Relaxed crystal structures

Be16Si16As31N (C2), relaxed in r2SCANh:
{"group": "C2", "cell": {"a": 23.561, "b": 10.573, "c": 10.565, "beta": 116.54}, "sites": [["Be", "4c", 0.0498, 0, 0.6492], ["Be", "4c", 0.0624, 0.4713, 0.1913], ["Be", "4c", 0.0625, 0.4731, 0.6881], ["Be", "4c", 0.0623, 0.9732, 0.1883], ["Be", "4c", 0.1854, 0.2222, 0.3147], ["Be", "4c", 0.1858, 0.7275, 0.8093], ["Be", "4c", 0.1872, 0.2235, 0.8134], ["Be", "4c", 0.1876, 0.7225, 0.3121], ["Si", "4c", 0.0526, 0.2054, 0.4481], ["Si", "4c", 0.0626, 0.2236, 0.9372], ["Si", "4c", 0.0625, 0.7243, 0.4377], ["Si", "4c", 0.0627, 0.7274, 0.9349], ["Si", "4c", 0.1861, 0.4688, 0.5623], ["Si", "4c", 0.1865, 0.9742, 0.0578], ["Si", "4c", 0.1873, 0.474, 0.0631], ["Si", "4c", 0.1871, 0.9722, 0.5622], ["As", "2a", 0, 0.0898, 0], ["As", "2a", 0, 0.5918, 0], ["As", "2b", 0, 0.5899, 0.5], ["As", "4c", 0.0001, 0.3493, 0.2576], ["As", "4c", 0.0002, 0.8626, 0.2563], ["As", "4c", 0.1206, 0.0979, 0.3713], ["As", "4c", 0.1207, 0.8567, 0.6306], ["As", "4c", 0.1221, 0.0989, 0.8586], ["As", "4c", 0.1219, 0.3425, 0.633], ["As", "4c", 0.1246, 0.3482, 0.1342], ["As", "4c", 0.1252, 0.5978, 0.3678], ["As", "4c", 0.125, 0.599, 0.8658], ["As", "4c", 0.1253, 0.8495, 0.1337], ["As", "4c", 0.25, 0.1064, 0.2508], ["As", "4c", 0.2496, 0.1069, 0.7495], ["As", "4c", 0.2499, 0.3382, 0.5001], ["As", "4c", 0.25, 0.3398, 0.0013], ["N", "2b", 0, 0.1091, 0.5]]}

Be16Si15CAs32 (I-4), relaxed in r2SCANh:
{"group": "I-4", "cell": {"a": 10.597, "c": 21.116}, "sites": [["Be", "2a", 0, 0, 0], ["Be", "2b", 0, 0, 0.5], ["Be", "4f", 0, 0.5, 0.5001], ["Be", "8g", 0.0009, 0.2497, 0.1249], ["Be", "8g", 0.002, 0.7447, 0.6277], ["Be", "8g", 0.2447, 0.2548, 0.7505], ["Si", "2c", 0, 0.5, 0.25], ["Si", "4e", 0, 0, 0.2499], ["Si", "8g", 0.0009, 0.7503, 0.375], ["Si", "8g", 0.0017, 0.2553, 0.8726], ["Si", "8g", 0.2488, 0.2508, 0.5004], ["C", "2d", 0, 0.5, 0.75], ["As", "8g", 0.1098, 0.3811, 0.6948], ["As", "8g", 0.1147, 0.1283, 0.564], ["As", "8g", 0.1161, 0.6246, 0.0627], ["As", "8g", 0.1166, 0.6259, 0.562], ["As", "8g", 0.1202, 0.1235, 0.0639], ["As", "8g", 0.1247, 0.8658, 0.1874], ["As", "8g", 0.1255, 0.8668, 0.6876], ["As", "8g", 0.1271, 0.3642, 0.1877]]}

CaBe15Si16As32 (I-4), relaxed in r2SCANh:
{"group": "I-4", "cell": {"a": 10.752, "c": 21.372}, "sites": [["Ca", "2a", 0, 0, 0], ["Be", "2b", 0, 0, 0.5], ["Be", "4f", 0, 0.5, 0.0002], ["Be", "8g", 0.0013, 0.2488, 0.6248], ["Be", "8g", 0.0013, 0.256, 0.128], ["Be", "8g", 0.2491, 0.7503, 0.7498], ["Si", "2c", 0, 0.5, 0.25], ["Si", "2d", 0, 0.5, 0.75], ["Si", "4e", 0, 0, 0.2501], ["Si", "8g", 0, 0.2491, 0.3751], ["Si", "8g", 0.0016, 0.2565, 0.8726], ["Si", "8g", 0.2434, 0.7556, 0.5008], ["As", "8g", 0.1123, 0.8796, 0.5624], ["As", "8g", 0.1172, 0.3747, 0.562], ["As", "8g", 0.1181, 0.3755, 0.0624], ["As", "8g", 0.1202, 0.634, 0.6886], ["As", "8g", 0.1257, 0.1312, 0.1873], ["As", "8g", 0.1257, 0.1328, 0.6879], ["As", "8g", 0.1257, 0.6298, 0.1887], ["As", "8g", 0.1392, 0.8525, 0.0735]]}

TiBe16Si15As32 (I-4), relaxed in r2SCANh:
{"group": "I-4", "cell": {"a": 10.668, "c": 21.309}, "sites": [["Ti", "2a", 0, 0, 0], ["Be", "2c", 0, 0.5, 0.25], ["Be", "2d", 0, 0.5, 0.75], ["Be", "4e", 0, 0, 0.25], ["Be", "8g", 0, 0.2498, 0.375], ["Be", "8g", 0.0003, 0.2518, 0.874], ["Be", "8g", 0.2482, 0.7513, 0.4998], ["Si", "2b", 0, 0, 0.5], ["Si", "4f", 0, 0.5, 0], ["Si", "8g", 0, 0.2501, 0.6249], ["Si", "8g", 0.0008, 0.7478, 0.1259], ["Si", "8g", 0.2497, 0.25, 0.2499], ["As", "8g", 0.1151, 0.3745, 0.3118], ["As", "8g", 0.1172, 0.376, 0.8119], ["As", "8g", 0.117, 0.8751, 0.3125], ["As", "8g", 0.1171, 0.8753, 0.8126], ["As", "8g", 0.1246, 0.1326, 0.4376], ["As", "8g", 0.1247, 0.633, 0.4374], ["As", "8g", 0.1248, 0.6332, 0.9374], ["As", "8g", 0.1304, 0.1368, 0.9348]]}

TiBe16Si15As32 (I-4), relaxed in HSEsol:
{"group": "I-4", "cell": {"a": 10.604, "c": 21.198}, "sites": [["Ti", "2a", 0, 0, 0], ["Be", "2c", 0, 0.5, 0.25], ["Be", "2d", 0, 0.5, 0.75], ["Be", "4e", 0, 0, 0.2501], ["Be", "8g", 0.0001, 0.2497, 0.3751], ["Be", "8g", 0.0001, 0.2517, 0.874], ["Be", "8g", 0.2483, 0.7512, 0.4997], ["Si", "2b", 0, 0, 0.5], ["Si", "4f", 0, 0.5, 0], ["Si", "8g", 0, 0.7497, 0.6249], ["Si", "8g", 0.0006, 0.7478, 0.126], ["Si", "8g", 0.2497, 0.25, 0.2499], ["As", "8g", 0.1145, 0.3745, 0.3118], ["As", "8g", 0.1164, 0.3759, 0.8119], ["As", "8g", 0.1164, 0.8752, 0.3126], ["As", "8g", 0.1165, 0.8753, 0.8125], ["As", "8g", 0.1247, 0.1332, 0.4376], ["As", "8g", 0.1246, 0.6337, 0.4374], ["As", "8g", 0.1247, 0.6339, 0.9375], ["As", "8g", 0.1302, 0.1371, 0.9349]]}

Be16Si16BiAs31 (C2), relaxed in r2SCANh:
{"group": "C2", "cell": {"a": 23.859, "b": 10.689, "c": 10.692, "beta": 116.59}, "sites": [["Be", "4c", 0.0625, 0, 0.9377], ["Be", "4c", 0.0626, 0.4996, 0.438], ["Be", "4c", 0.0625, 0.9992, 0.4392], ["Be", "4c", 0.0687, 0.5121, 0.9314], ["Be", "4c", 0.1875, 0.7495, 0.5622], ["Be", "4c", 0.1876, 0.2499, 0.0634], ["Be", "4c", 0.1883, 0.752, 0.0623], ["Be", "4c", 0.1885, 0.2493, 0.5656], ["Si", "4c", 0.0624, 0.2499, 0.6873], ["Si", "4c", 0.0624, 0.7505, 0.1876], ["Si", "4c", 0.0624, 0.7523, 0.6856], ["Si", "4c", 0.0665, 0.2426, 0.1997], ["Si", "4c", 0.1876, 0.0003, 0.8129], ["Si", "4c", 0.1877, 0.4993, 0.3131], ["Si", "4c", 0.188, 0.5003, 0.811], ["Si", "4c", 0.1881, 0.9978, 0.3135], ["Bi", "2a", 0, 0.3932, 0], ["As", "2a", 0, 0.8832, 0], ["As", "2b", 0, 0.383, 0.5], ["As", "2b", 0, 0.8848, 0.5], ["As", "4c", 0.0001, 0.1141, 0.2529], ["As", "4c", 0.0003, 0.6197, 0.7472], ["As", "4c", 0.1252, 0.125, 0.6176], ["As", "4c", 0.1249, 0.6256, 0.6166], ["As", "4c", 0.1249, 0.8748, 0.3835], ["As", "4c", 0.125, 0.8755, 0.8827], ["As", "4c", 0.1262, 0.1225, 0.1195], ["As", "4c", 0.1264, 0.3753, 0.8821], ["As", "4c", 0.1269, 0.3744, 0.3888], ["As", "4c", 0.1269, 0.6286, 0.1196], ["As", "4c", 0.25, 0.1322, 0.5001], ["As", "4c", 0.25, 0.133, 0.0006], ["As", "4c", 0.2499, 0.8666, 0.2496], ["As", "4c", 0.2498, 0.867, 0.7498]]}

Be16Si16BiAs31 (C2), relaxed in HSEsol:
{"group": "C2", "cell": {"a": 23.729, "b": 10.626, "c": 10.629, "beta": 116.58}, "sites": [["Be", "4c", 0.0625, 0, 0.9377], ["Be", "4c", 0.0626, 0.4995, 0.4379], ["Be", "4c", 0.0626, 0.9992, 0.4392], ["Be", "4c", 0.0688, 0.5121, 0.9314], ["Be", "4c", 0.1875, 0.7494, 0.5622], ["Be", "4c", 0.1876, 0.2498, 0.0634], ["Be", "4c", 0.1883, 0.752, 0.0622], ["Be", "4c", 0.1886, 0.2491, 0.5657], ["Si", "4c", 0.0623, 0.2499, 0.6874], ["Si", "4c", 0.0624, 0.7504, 0.1875], ["Si", "4c", 0.0624, 0.7523, 0.6856], ["Si", "4c", 0.0665, 0.2426, 0.1995], ["Si", "4c", 0.1876, 0.0002, 0.8129], ["Si", "4c", 0.1877, 0.4991, 0.313], ["Si", "4c", 0.188, 0.5002, 0.811], ["Si", "4c", 0.188, 0.9978, 0.3135], ["Bi", "2a", 0, 0.3937, 0], ["As", "2a", 0, 0.8837, 0], ["As", "2b", 0, 0.3835, 0.5], ["As", "2b", 0, 0.8855, 0.5], ["As", "4c", 0.0001, 0.1134, 0.2528], ["As", "4c", 0.0002, 0.619, 0.7471], ["As", "4c", 0.1252, 0.125, 0.617], ["As", "4c", 0.1248, 0.6255, 0.6159], ["As", "4c", 0.1249, 0.8747, 0.3841], ["As", "4c", 0.125, 0.8754, 0.8833], ["As", "4c", 0.1262, 0.1224, 0.1188], ["As", "4c", 0.1264, 0.375, 0.8827], ["As", "4c", 0.1269, 0.3743, 0.3895], ["As", "4c", 0.127, 0.6286, 0.1191], ["As", "4c", 0.25, 0.1328, 0.5001], ["As", "4c", 0.25, 0.1335, 0.0007], ["As", "4c", 0.2499, 0.866, 0.2496], ["As", "4c", 0.2498, 0.8662, 0.7498]]}

Be16SnSi15As32 (I-4), relaxed in r2SCANh:
{"group": "I-4", "cell": {"a": 10.684, "c": 21.328}, "sites": [["Be", "2a", 0, 0, 0], ["Be", "2b", 0, 0, 0.5], ["Be", "4f", 0, 0.5, 0.5001], ["Be", "8g", 0.0007, 0.2471, 0.1232], ["Be", "8g", 0.0007, 0.7499, 0.6251], ["Be", "8g", 0.2471, 0.2522, 0.7499], ["Sn", "2c", 0, 0.5, 0.25], ["Si", "2d", 0, 0.5, 0.75], ["Si", "4e", 0, 0, 0.2499], ["Si", "8g", 0.0004, 0.2503, 0.875], ["Si", "8g", 0.0015, 0.7529, 0.3764], ["Si", "8g", 0.2492, 0.2504, 0.4997], ["As", "8g", 0.1144, 0.126, 0.5616], ["As", "8g", 0.1171, 0.6242, 0.0627], ["As", "8g", 0.1172, 0.6253, 0.5624], ["As", "8g", 0.1181, 0.1229, 0.0615], ["As", "8g", 0.1237, 0.3681, 0.6875], ["As", "8g", 0.1247, 0.8668, 0.1874], ["As", "8g", 0.1254, 0.8676, 0.6876], ["As", "8g", 0.1348, 0.3563, 0.1824]]}

Be16GeSi15As32 (I-4), relaxed in r2SCANh:
{"group": "I-4", "cell": {"a": 10.661, "c": 21.275}, "sites": [["Be", "2a", 0, 0, 0], ["Be", "2b", 0, 0, 0.5], ["Be", "4f", 0, 0.5, 0.5], ["Be", "8g", 0.0001, 0.2493, 0.1245], ["Be", "8g", 0.0002, 0.75, 0.625], ["Be", "8g", 0.2492, 0.2505, 0.75], ["Ge", "2c", 0, 0.5, 0.25], ["Si", "2d", 0, 0.5, 0.75], ["Si", "4e", 0, 0, 0.25], ["Si", "8g", 0.0001, 0.2501, 0.875], ["Si", "8g", 0.0004, 0.7507, 0.3754], ["Si", "8g", 0.2497, 0.2501, 0.4999], ["As", "8g", 0.1162, 0.1253, 0.5623], ["As", "8g", 0.1173, 0.1245, 0.0622], ["As", "8g", 0.1169, 0.6247, 0.0626], ["As", "8g", 0.117, 0.6251, 0.5625], ["As", "8g", 0.1246, 0.3672, 0.6875], ["As", "8g", 0.1249, 0.8669, 0.1874], ["As", "8g", 0.1252, 0.8671, 0.6875], ["As", "8g", 0.1278, 0.3636, 0.186]]}

Be16Si16As31P (C2), relaxed in r2SCANh:
{"group": "C2", "cell": {"a": 23.737, "b": 10.639, "c": 10.636, "beta": 116.6}, "sites": [["Be", "4c", 0.0604, 0, 0.6813], ["Be", "4c", 0.0625, 0.4955, 0.1881], ["Be", "4c", 0.0624, 0.9957, 0.1876], ["Be", "4c", 0.0625, 0.4958, 0.6876], ["Be", "4c", 0.1871, 0.2456, 0.3129], ["Be", "4c", 0.1875, 0.2458, 0.8127], ["Be", "4c", 0.1872, 0.7465, 0.8119], ["Be", "4c", 0.1875, 0.7456, 0.3124], ["Si", "4c", 0.061, 0.2432, 0.4391], ["Si", "4c", 0.0626, 0.2458, 0.9375], ["Si", "4c", 0.0625, 0.746, 0.4376], ["Si", "4c", 0.0625, 0.7466, 0.937], ["Si", "4c", 0.1873, 0.4951, 0.5625], ["Si", "4c", 0.1875, 0.4959, 0.0626], ["Si", "4c", 0.1873, 0.996, 0.0617], ["Si", "4c", 0.1874, 0.9956, 0.5625], ["As", "2a", 0, 0.1126, 0], ["As", "2a", 0, 0.6131, 0], ["As", "2b", 0, 0.6127, 0.5], ["As", "4c", 0, 0.378, 0.749], ["As", "4c", 0, 0.88, 0.2511], ["As", "4c", 0.1243, 0.1207, 0.3675], ["As", "4c", 0.1243, 0.8721, 0.6328], ["As", "4c", 0.1245, 0.1209, 0.8655], ["As", "4c", 0.1246, 0.37, 0.6333], ["As", "4c", 0.1249, 0.3709, 0.1333], ["As", "4c", 0.125, 0.6208, 0.367], ["As", "4c", 0.125, 0.621, 0.8667], ["As", "4c", 0.1251, 0.8711, 0.1332], ["As", "4c", 0.25, 0.129, 0.2501], ["As", "4c", 0.2499, 0.129, 0.7499], ["As", "4c", 0.25, 0.3624, 0.5], ["As", "4c", 0.25, 0.3626, 0.0002], ["P", "2b", 0, 0.1161, 0.5]]}
